Relaxed crystal structures

TcGe (Pm-3m), relaxed in r2SCAN:
{"group": "Pm-3m", "cell": {"a": 3.038}, "sites": [["Tc", "1a", 0, 0, 0], ["Ge", "1b", 0.5, 0.5, 0.5]]}
